Relaxed structures: amorphous CaTiO3 on 4H-SiC

The learned potential PET-MAD made the insulator by melting and quenching. DFT then relaxed each cell, the stacks only partly.

A periodic stack with two interfaces, and hydrogen caps where the channel is cut (C120Ca20H24O72Si120Ti20), relaxed in r2SCAN:
376
Lattice="9.2284 5.328 0 -9.2284 5.328 0 0 0 47.1306" pbc="T T T"
Si 0.001 0.01 0.04
Si -1.493 2.643 0.038
Si -6.15 5.33 0.027
Si -3.099 5.341 0.001
Si -4.593 7.995 0.017
Si 1.531 8.009 -0.002
Si 1.552 2.643 0.068
C 3.088 7.106 0.539
C -3.071 1.806 0.597
C -7.688 4.447 0.634
C 1.527 4.447 0.594
C 4.616 4.442 0.614
C -4.616 4.461 0.646
C -1.529 4.458 0.568
C 7.682 4.456 0.589
C -6.13 7.103 0.641
C -3.058 7.108 0.623
C -0.004 7.146 0.63
C 0.018 1.764 0.687
Si -3.078 1.78 2.495
Si 0.002 1.77 2.545
Si -4.614 4.443 2.522
Si -1.537 4.443 2.497
Si 1.537 4.442 2.5
Si 4.614 4.441 2.495
Si 7.687 4.441 2.496
Si -6.145 7.102 2.525
Si -3.071 7.105 2.514
Si -0.002 7.113 2.516
Si 3.081 7.101 2.478
Si 1.538 9.767 2.523
C -1.538 0.888 3.142
C 1.538 0.888 3.142
C -6.152 3.552 3.142
C -3.076 3.552 3.142
C 0 3.552 3.142
C 3.076 3.552 3.142
C 6.152 3.552 3.142
C -4.614 6.216 3.142
C -1.538 6.216 3.142
C 1.538 6.216 3.142
C 4.614 6.216 3.142
C 0 8.88 3.142
Si -1.538 0.888 5.036
Si 1.538 0.888 5.036
Si -6.152 3.552 5.036
Si -3.076 3.552 5.036
Si 0 3.552 5.036
Si 3.076 3.552 5.036
Si 6.152 3.552 5.036
Si -4.614 6.216 5.036
Si -1.538 6.216 5.036
Si 1.538 6.216 5.036
Si 4.614 6.216 5.036
Si 0 8.88 5.036
C -3.076 1.776 5.666
C 0 1.776 5.666
C 3.076 1.776 5.666
C -7.69 4.44 5.666
C -4.614 4.44 5.666
C -1.538 4.44 5.666
C 1.538 4.44 5.666
C 4.614 4.44 5.666
C 7.69 4.44 5.666
C -3.076 7.104 5.666
C 0 7.104 5.666
C 3.076 7.104 5.666
Si -3.076 1.776 7.554
Si 0 1.776 7.554
Si 3.076 1.776 7.554
Si -7.69 4.44 7.554
Si -4.614 4.44 7.554
Si -1.538 4.44 7.554
Si 1.538 4.44 7.554
Si 4.614 4.44 7.554
Si 7.69 4.44 7.554
Si -3.076 7.104 7.554
Si 0 7.104 7.554
Si 3.076 7.104 7.554
C 0 0 8.178
C -4.614 2.664 8.178
C -1.538 2.664 8.178
C 1.538 2.664 8.178
C 4.614 2.664 8.178
C -6.152 5.328 8.178
C -3.076 5.328 8.178
C 0 5.328 8.178
C 3.076 5.328 8.178
C 6.152 5.328 8.178
C -1.538 7.992 8.178
C 1.538 7.992 8.178
Si 0 0 10.071
Si -4.614 2.664 10.071
Si -1.538 2.664 10.071
Si 1.538 2.664 10.071
Si 4.614 2.664 10.071
Si -6.152 5.328 10.071
Si -3.076 5.328 10.071
Si 0 5.328 10.071
Si 3.076 5.328 10.071
Si 6.152 5.328 10.071
Si -1.538 7.992 10.071
Si 1.538 7.992 10.071
C -3.076 1.776 10.702
C 0 1.776 10.702
C 3.076 1.776 10.702
C -7.69 4.44 10.702
C -4.614 4.44 10.702
C -1.538 4.44 10.702
C 1.538 4.44 10.702
C 4.614 4.44 10.702
C 7.69 4.44 10.702
C -3.076 7.104 10.702
C 0 7.104 10.702
C 3.076 7.104 10.702
H -3.076 1.776 11.772
H 0 1.776 11.772
H 3.076 1.776 11.772
H -7.69 4.44 11.772
H -4.614 4.44 11.772
H -1.538 4.44 11.772
H 1.538 4.44 11.772
H 4.614 4.44 11.772
H 7.69 4.44 11.772
H -3.076 7.104 11.772
H 0 7.104 11.772
H 3.076 7.104 11.772
H -3.076 1.776 15.632
H 0 1.776 15.632
H 3.076 1.776 15.632
H -7.69 4.44 15.632
H -4.614 4.44 15.632
H -1.538 4.44 15.632
H 1.538 4.44 15.632
H 4.614 4.44 15.632
H 7.69 4.44 15.632
H -3.076 7.104 15.632
H 0 7.104 15.632
H 3.076 7.104 15.632
C -3.076 1.776 16.702
C 0 1.776 16.702
C 3.076 1.776 16.702
C -7.69 4.44 16.702
C -4.614 4.44 16.702
C -1.538 4.44 16.702
C 1.538 4.44 16.702
C 4.614 4.44 16.702
C 7.69 4.44 16.702
C -3.076 7.104 16.702
C 0 7.104 16.702
C 3.076 7.104 16.702
Si 0 0 17.333
Si -4.614 2.664 17.333
Si -1.538 2.664 17.333
Si 1.538 2.664 17.333
Si 4.614 2.664 17.333
Si -6.152 5.328 17.333
Si -3.076 5.328 17.333
Si 0 5.328 17.333
Si 3.076 5.328 17.333
Si 6.152 5.328 17.333
Si -1.538 7.992 17.333
Si 1.538 7.992 17.333
C 0 0 19.227
C -4.614 2.664 19.227
C -1.538 2.664 19.227
C 1.538 2.664 19.227
C 4.614 2.664 19.227
C -6.152 5.328 19.227
C -3.076 5.328 19.227
C 0 5.328 19.227
C 3.076 5.328 19.227
C 6.152 5.328 19.227
C -1.538 7.992 19.227
C 1.538 7.992 19.227
Si -3.076 1.776 19.85
Si 0 1.776 19.85
Si 3.076 1.776 19.85
Si -7.69 4.44 19.85
Si -4.614 4.44 19.85
Si -1.538 4.44 19.85
Si 1.538 4.44 19.85
Si 4.614 4.44 19.85
Si 7.69 4.44 19.85
Si -3.076 7.104 19.85
Si 0 7.104 19.85
Si 3.076 7.104 19.85
C -3.076 1.776 21.738
C 0 1.776 21.738
C 3.076 1.776 21.738
C -7.69 4.44 21.738
C -4.614 4.44 21.738
C -1.538 4.44 21.738
C 1.538 4.44 21.738
C 4.614 4.44 21.738
C 7.69 4.44 21.738
C -3.076 7.104 21.738
C 0 7.104 21.738
C 3.076 7.104 21.738
Si -1.538 0.888 22.369
Si 1.538 0.888 22.369
Si -6.152 3.552 22.369
Si -3.076 3.552 22.369
Si 0 3.552 22.369
Si 3.076 3.552 22.369
Si 6.152 3.552 22.369
Si -4.614 6.216 22.369
Si -1.538 6.216 22.369
Si 1.538 6.216 22.369
Si 4.614 6.216 22.369
Si 0 8.88 22.369
C -1.538 0.888 24.262
C 1.538 0.888 24.262
C -6.152 3.552 24.262
C -3.076 3.552 24.262
C 0 3.552 24.262
C 3.076 3.552 24.262
C 6.152 3.552 24.262
C -4.614 6.216 24.262
C -1.538 6.216 24.262
C 1.538 6.216 24.262
C 4.614 6.216 24.262
C 0 8.88 24.262
Si -3.071 1.773 24.886
Si 0.002 1.773 24.914
Si -4.617 4.433 24.901
Si -1.536 4.436 24.907
Si 1.538 4.433 24.902
Si 4.611 4.441 24.886
Si 7.692 4.446 24.887
Si -6.158 7.094 24.911
Si -3.078 7.099 24.883
Si -0.01 7.104 24.89
Si 3.076 7.1 24.873
Si 1.538 9.765 24.907
C 3.071 7.082 26.739
C 0.004 1.763 26.804
C -4.618 4.407 26.794
C -1.536 4.431 26.812
C 1.54 4.419 26.809
C 4.604 4.432 26.791
C 7.688 4.454 26.772
C -6.163 7.07 26.828
C -3.09 7.091 26.763
C -0.035 7.102 26.79
C 6.158 7.092 26.77
C 1.532 9.743 26.805
Si -1.536 2.643 27.447
Si -3.094 5.311 27.425
Si 0.007 5.322 27.387
Si 3.065 5.329 27.402
Si 6.152 5.328 27.366
Si 4.609 7.947 27.372
Si -4.624 7.969 27.35
Si -1.582 8.024 27.383
Si 1.535 7.953 27.363
Si 1.527 2.635 27.488
Si -6.152 5.267 27.467
Si 0.004 10.646 27.458
O 4.626 2.681 29.035
O -3.124 5.34 29.042
O 1.543 7.773 28.988
O 4.612 7.772 29.006
O -1.787 8.146 29.024
O -1.529 2.604 29.068
O 1.544 2.629 29.13
O -6.143 5.181 29.107
O 6.083 5.298 29.055
O 0.133 5.372 29.07
O 3.053 5.443 29.074
O -0.008 10.61 29.085
Ti 5.91 3.478 30.096
Ti 1.577 6.209 30.203
Ca -1.601 6.247 30.311
Ti 4.617 6.299 30.291
Ca -6.094 7.003 30.344
Ca -0.071 3.508 30.435
Ca 1.342 9.451 30.428
Ca -4.195 4.065 30.528
Ca 7.715 6.177 30.469
O 4.963 4.662 31.208
O 3.093 6.913 31.267
O 0.552 7.387 31.34
O 5.777 7.164 31.364
O -2.859 7.713 31.394
O 1.229 4.944 31.564
O -2.123 4.443 31.656
O -6.003 5.221 31.864
O -0.448 10.106 32.036
O -0.741 2.139 32.687
Ti 1.876 6.842 32.924
Ca -1.086 8.013 32.852
Ti -2.185 3.366 33.111
Ca 5.006 6.067 33.457
Ti -0.438 0.338 33.577
Ti -6.415 4.953 33.601
O -3.836 3.033 33.837
Ca 0.776 4.314 33.755
O 2.788 5.585 33.78
O 2.338 8.487 33.761
O 0.363 6.568 33.934
O -7.849 6.04 33.974
O 7.035 5.491 34.305
O -1.406 4.348 34.388
O -2.84 7.995 34.385
O -0.326 9.358 34.761
O -5.098 5.116 34.85
Ca -2.831 5.904 35.388
Ti -2.109 9.178 35.424
Ti -4.687 3.355 35.71
O 5.056 6.81 35.803
Ca 1.014 7.864 35.773
O -1.406 7.577 36.567
O -3.437 4.063 36.738
O 5.97 4.356 36.846
O 3.068 8.267 36.787
Ti 5.623 6.053 37.301
O 0.875 7.187 38.033
O -1.976 1.269 38.131
Ti -0.949 7.354 38.313
Ca -2.121 3.642 38.474
O 4.319 6.351 38.548
Ti 2.677 7.515 38.652
O -1.821 5.926 38.99
O -1.223 8.924 39.229
Ti 7.878 5.426 39.542
O 2.747 8.947 39.577
O 0.223 0.566 40.233
O 2.303 6.371 40.245
O -2.316 3.152 40.625
Ca 4.397 5.258 40.674
O 6.668 5.678 40.812
O -0.056 4.709 40.978
Ca -2.193 5.4 41.266
Ca 1.534 9.615 41.321
Ca 0.236 2.491 41.425
Ti 1.479 5.413 41.54
O 2.7 4.114 41.792
Ti -2.89 2.139 42.054
O 4.751 6.686 42.331
O -1.389 1.614 43.015
O -3.28 3.794 43.049
O 1.292 6.462 43.092
O 5.76 3.327 43.151
O -7.965 6.052 43.248
O -6.23 3.892 43.293
O -4.46 6.157 43.331
O -1.545 6.504 43.289
O 0.193 8.911 43.337
O 0.526 3.394 43.461
Ca 7.354 4.789 43.87
Ca 3.073 3.398 44.037
Ca 3.392 6.919 44.122
Ti -4.63 4.526 44.158
Ti -0.029 7.173 44.182
Ti -3.249 7.308 44.2
Ca -1.437 4.395 44.286
Ti -7.688 4.56 44.336
Ti 0.192 1.935 44.393
O -4.6 2.952 45.447
O 3.051 5.177 45.434
O -1.6 7.993 45.415
O 0.097 0.062 45.49
O -1.22 2.584 45.544
O -6.201 5.199 45.495
O -3.204 5.351 45.465
O 6.101 5.422 45.465
O -0.02 5.672 45.48
O -4.538 7.891 45.512
O 1.414 8.1 45.452
O 1.583 2.453 45.571
Si 3.085 5.29 47.049
Si 6.129 5.359 47.05
Si -4.591 2.717 47.081
Si 0.016 5.395 47.113
Si -1.55 8.016 47.1

A periodic stack with two interfaces, and hydrogen caps where the channel is cut (C120Ca20H24O72Si120Ti20), relaxed in r2SCAN:
376
Lattice="9.2284 5.328 0 -9.2284 5.328 0 0 0 46.9212" pbc="T T T"
Si -9.22 5.328 0.035
Si 6.157 5.26 -0.001
Si -4.608 7.923 0.022
Si -1.534 7.987 0.029
Si 1.543 7.979 0.003
Si -6.146 5.327 0.051
Si 4.606 7.993 0.109
C -0.002 1.786 0.578
C -1.553 4.432 0.574
C 1.54 4.446 0.607
C 4.617 4.393 0.598
C -6.156 7.088 0.644
C -3.06 7.085 0.636
C 0.007 7.094 0.602
C 3.07 7.094 0.646
C 6.132 7.058 0.62
C -1.524 9.762 0.65
C 1.542 9.76 0.614
C -4.607 4.447 0.658
Si 0 1.782 2.488
Si 3.074 1.774 2.519
Si -7.689 4.438 2.519
Si -4.609 4.446 2.532
Si -1.54 4.44 2.483
Si 1.537 4.441 2.49
Si 4.614 4.429 2.503
Si 7.692 4.441 2.527
Si -3.072 7.097 2.517
Si 0.004 7.099 2.501
Si 3.07 7.098 2.523
Si 6.151 7.091 2.514
C -1.538 0.888 3.142
C 1.538 0.888 3.142
C -6.152 3.552 3.142
C -3.076 3.552 3.142
C 0 3.552 3.142
C 3.076 3.552 3.142
C 6.152 3.552 3.142
C -4.614 6.216 3.142
C -1.538 6.216 3.142
C 1.538 6.216 3.142
C 4.614 6.216 3.142
C 0 8.88 3.142
Si -1.538 0.888 5.036
Si 1.538 0.888 5.036
Si -6.152 3.552 5.036
Si -3.076 3.552 5.036
Si 0 3.552 5.036
Si 3.076 3.552 5.036
Si 6.152 3.552 5.036
Si -4.614 6.216 5.036
Si -1.538 6.216 5.036
Si 1.538 6.216 5.036
Si 4.614 6.216 5.036
Si 0 8.88 5.036
C -3.076 1.776 5.666
C 0 1.776 5.666
C 3.076 1.776 5.666
C -7.69 4.44 5.666
C -4.614 4.44 5.666
C -1.538 4.44 5.666
C 1.538 4.44 5.666
C 4.614 4.44 5.666
C 7.69 4.44 5.666
C -3.076 7.104 5.666
C 0 7.104 5.666
C 3.076 7.104 5.666
Si -3.076 1.776 7.554
Si 0 1.776 7.554
Si 3.076 1.776 7.554
Si -7.69 4.44 7.554
Si -4.614 4.44 7.554
Si -1.538 4.44 7.554
Si 1.538 4.44 7.554
Si 4.614 4.44 7.554
Si 7.69 4.44 7.554
Si -3.076 7.104 7.554
Si 0 7.104 7.554
Si 3.076 7.104 7.554
C 0 0 8.178
C -4.614 2.664 8.178
C -1.538 2.664 8.178
C 1.538 2.664 8.178
C 4.614 2.664 8.178
C -6.152 5.328 8.178
C -3.076 5.328 8.178
C 0 5.328 8.178
C 3.076 5.328 8.178
C 6.152 5.328 8.178
C -1.538 7.992 8.178
C 1.538 7.992 8.178
Si 0 0 10.071
Si -4.614 2.664 10.071
Si -1.538 2.664 10.071
Si 1.538 2.664 10.071
Si 4.614 2.664 10.071
Si -6.152 5.328 10.071
Si -3.076 5.328 10.071
Si 0 5.328 10.071
Si 3.076 5.328 10.071
Si 6.152 5.328 10.071
Si -1.538 7.992 10.071
Si 1.538 7.992 10.071
C -3.076 1.776 10.702
C 0 1.776 10.702
C 3.076 1.776 10.702
C -7.69 4.44 10.702
C -4.614 4.44 10.702
C -1.538 4.44 10.702
C 1.538 4.44 10.702
C 4.614 4.44 10.702
C 7.69 4.44 10.702
C -3.076 7.104 10.702
C 0 7.104 10.702
C 3.076 7.104 10.702
H -3.076 1.776 11.772
H 0 1.776 11.772
H 3.076 1.776 11.772
H -7.69 4.44 11.772
H -4.614 4.44 11.772
H -1.538 4.44 11.772
H 1.538 4.44 11.772
H 4.614 4.44 11.772
H 7.69 4.44 11.772
H -3.076 7.104 11.772
H 0 7.104 11.772
H 3.076 7.104 11.772
H -3.076 1.776 15.632
H 0 1.776 15.632
H 3.076 1.776 15.632
H -7.69 4.44 15.632
H -4.614 4.44 15.632
H -1.538 4.44 15.632
H 1.538 4.44 15.632
H 4.614 4.44 15.632
H 7.69 4.44 15.632
H -3.076 7.104 15.632
H 0 7.104 15.632
H 3.076 7.104 15.632
C -3.076 1.776 16.702
C 0 1.776 16.702
C 3.076 1.776 16.702
C -7.69 4.44 16.702
C -4.614 4.44 16.702
C -1.538 4.44 16.702
C 1.538 4.44 16.702
C 4.614 4.44 16.702
C 7.69 4.44 16.702
C -3.076 7.104 16.702
C 0 7.104 16.702
C 3.076 7.104 16.702
Si 0 0 17.333
Si -4.614 2.664 17.333
Si -1.538 2.664 17.333
Si 1.538 2.664 17.333
Si 4.614 2.664 17.333
Si -6.152 5.328 17.333
Si -3.076 5.328 17.333
Si 0 5.328 17.333
Si 3.076 5.328 17.333
Si 6.152 5.328 17.333
Si -1.538 7.992 17.333
Si 1.538 7.992 17.333
C 0 0 19.227
C -4.614 2.664 19.227
C -1.538 2.664 19.227
C 1.538 2.664 19.227
C 4.614 2.664 19.227
C -6.152 5.328 19.227
C -3.076 5.328 19.227
C 0 5.328 19.227
C 3.076 5.328 19.227
C 6.152 5.328 19.227
C -1.538 7.992 19.227
C 1.538 7.992 19.227
Si -3.076 1.776 19.85
Si 0 1.776 19.85
Si 3.076 1.776 19.85
Si -7.69 4.44 19.85
Si -4.614 4.44 19.85
Si -1.538 4.44 19.85
Si 1.538 4.44 19.85
Si 4.614 4.44 19.85
Si 7.69 4.44 19.85
Si -3.076 7.104 19.85
Si 0 7.104 19.85
Si 3.076 7.104 19.85
C -3.076 1.776 21.738
C 0 1.776 21.738
C 3.076 1.776 21.738
C -7.69 4.44 21.738
C -4.614 4.44 21.738
C -1.538 4.44 21.738
C 1.538 4.44 21.738
C 4.614 4.44 21.738
C 7.69 4.44 21.738
C -3.076 7.104 21.738
C 0 7.104 21.738
C 3.076 7.104 21.738
Si -1.538 0.888 22.369
Si 1.538 0.888 22.369
Si -6.152 3.552 22.369
Si -3.076 3.552 22.369
Si 0 3.552 22.369
Si 3.076 3.552 22.369
Si 6.152 3.552 22.369
Si -4.614 6.216 22.369
Si -1.538 6.216 22.369
Si 1.538 6.216 22.369
Si 4.614 6.216 22.369
Si 0 8.88 22.369
C -1.538 0.888 24.262
C 1.538 0.888 24.262
C -6.152 3.552 24.262
C -3.076 3.552 24.262
C 0 3.552 24.262
C 3.076 3.552 24.262
C 6.152 3.552 24.262
C -4.614 6.216 24.262
C -1.538 6.216 24.262
C 1.538 6.216 24.262
C 4.614 6.216 24.262
C 0 8.88 24.262
Si -3.075 1.779 24.872
Si -0.002 1.776 24.896
Si -7.689 4.439 24.892
Si -4.617 4.44 24.901
Si -1.541 4.441 24.903
Si 1.54 4.432 24.911
Si 4.614 4.442 24.873
Si -6.147 7.106 24.901
Si -3.079 7.106 24.905
Si -0.007 7.103 24.882
Si 3.074 7.109 24.895
Si -1.533 9.77 24.88
C -3.071 1.786 26.746
C 4.615 4.462 26.745
C -0.012 1.777 26.797
C 3.09 1.786 26.805
C -7.689 4.444 26.79
C -4.623 4.44 26.797
C -1.544 4.445 26.791
C 1.544 4.425 26.842
C 7.702 4.454 26.779
C -3.089 7.125 26.797
C -0.022 7.109 26.756
C 3.066 7.124 26.792
Si 6.153 5.345 27.321
Si 1.538 2.62 27.442
Si -4.597 2.665 27.388
Si -1.557 2.678 27.408
Si 4.619 2.711 27.429
Si -9.214 5.331 27.397
Si -6.145 5.334 27.398
Si -0.014 5.341 27.39
Si 3.092 5.351 27.39
Si -1.553 8.004 27.384
Si 1.501 7.987 27.413
Si -3.091 5.34 27.471
O -3.159 5.365 29.044
O -0.002 5.408 29.028
O 3.245 5.404 29.03
O 6.188 5.356 28.992
O 1.369 7.922 29.031
O 4.768 7.889 29.029
O -1.521 8.133 29.044
O 1.461 2.367 29.088
O -1.637 2.63 29.064
O 4.615 2.937 29.066
O -9.147 5.309 29.106
O -6.289 5.408 29.07
Ti -7.654 5.976 30.107
Ti -3.062 1.955 30.222
Ti 7.543 4.467 30.243
Ti 4.433 4.552 30.201
Ti -0.099 6.939 30.22
Ca 0.032 3.627 30.458
Ca 2.994 7.54 30.485
Ca -3.45 6.819 30.579
O 7.508 6.145 31.068
O 4.842 6.204 31.123
O 6.102 3.85 31.176
O -1.376 6.252 31.277
O 1.206 6.503 31.345
O -0.436 8.81 31.268
O 3.207 4.05 31.402
O -3.263 3.261 31.534
O 1.311 1.872 31.631
O -7.202 4.646 31.575
O -5.067 6.804 32.255
Ti 2.825 2.624 32.452
Ti 0.578 9.442 32.666
O -0.576 3.817 32.755
Ca 6.367 5.402 33.008
Ti -2.335 3.68 33.063
Ca -0.145 6.04 33.098
Ca -5.409 4.855 33.306
O 8.681 5.205 33.468
O 1.05 8.079 33.763
O -3.057 5.055 33.896
Ca 0.266 1.927 33.965
O 2.215 3.302 34.022
O -2.281 2.196 34.216
O -6.966 5.933 34.55
O -5.062 3.104 34.8
O 5.037 5.668 34.95
O -0.841 6.667 35.218
Ti 5.434 7.362 35.357
Ca 3.153 4.583 35.614
Ti 0.68 7.544 35.559
O -4.776 7.671 35.662
Ca -2.891 6.228 35.87
Ti -6.29 6.84 35.961
O 2.085 6.544 36.105
O 0.658 8.901 36.693
O 1.717 2.708 36.827
Ca 3.065 8.53 36.99
O -3.678 2.575 37.162
O -5.68 5.532 37.191
O -1.994 5.102 37.655
Ti -2.396 3.494 38.254
O -0.889 2.553 38.591
Ti 1.26 2.697 38.654
Ca 0.023 9.649 38.694
Ti -6.318 5.579 38.963
O 2.292 9.236 39.005
O 1.12 0.857 39.191
O 2.967 2.413 39.305
O 0.9 4.299 39.579
Ca -1.21 5.73 39.942
O -2.874 4.022 39.968
O 7.949 5.084 40.317
O -2.097 7.733 40.305
O -5.258 5.483 40.467
Ca -4.441 7.645 40.884
Ca -1.535 1.862 40.953
Ti 1.05 4.119 41.453
Ti -1.882 9.148 41.462
Ti -3.973 4.404 41.663
O 0.547 2.377 41.863
Ca -7.114 5.985 41.878
O 5.692 3.986 42.135
O -0.161 5.314 42.052
O -3.138 2.977 42.274
O 2.51 4.541 42.296
O -3.307 5.86 42.46
O -5.58 7.185 42.893
O -0.823 8.552 42.9
O -5.511 4.58 42.957
O 7.715 5.792 43.056
O 3.346 7.321 43.153
Ca 4.043 3.911 43.823
Ca -1.518 6.296 43.831
Ca 1.619 6.016 43.853
Ca 5.814 6.912 43.951
Ca -0.028 2.103 44.115
Ti -4.778 6.119 44.16
Ti 3.184 8.594 44.287
Ti -1.355 9.766 44.289
O -3.236 5.438 45.212
O -0.033 5.378 45.23
O -1.763 2.583 45.268
O 1.67 2.695 45.261
O 6.245 5.075 45.251
O -6.066 5.254 45.294
O 3.187 5.366 45.283
O -4.618 7.665 45.3
O 1.661 8.024 45.25
O -1.548 8.086 45.313
O -0.027 10.604 45.274
O -4.662 2.774 45.38
Si -1.588 2.651 46.873
Si 1.571 2.683 46.86
Si -3.089 5.327 46.876
Si -0.001 5.311 46.851
Si 3.088 5.316 46.893
